Relaxed crystal structures

RhBe2 (Fddd), relaxed in r2SCAN:
{"group": "Fddd", "origin": 2, "cell": {"a": 4.121, "b": 7.125, "c": 8.125}, "sites": [["Rh", "8a", 0.125, 0.125, 0.125], ["Be", "16f", 0.125, 0.4566, 0.125]]}

TcAl2 (Fddd), relaxed in r2SCAN:
{"group": "Fddd", "origin": 2, "cell": {"a": 4.774, "b": 8.115, "c": 8.87}, "sites": [["Tc", "8a", 0.125, 0.125, 0.125], ["Al", "16f", 0.125, 0.4553, 0.125]]}
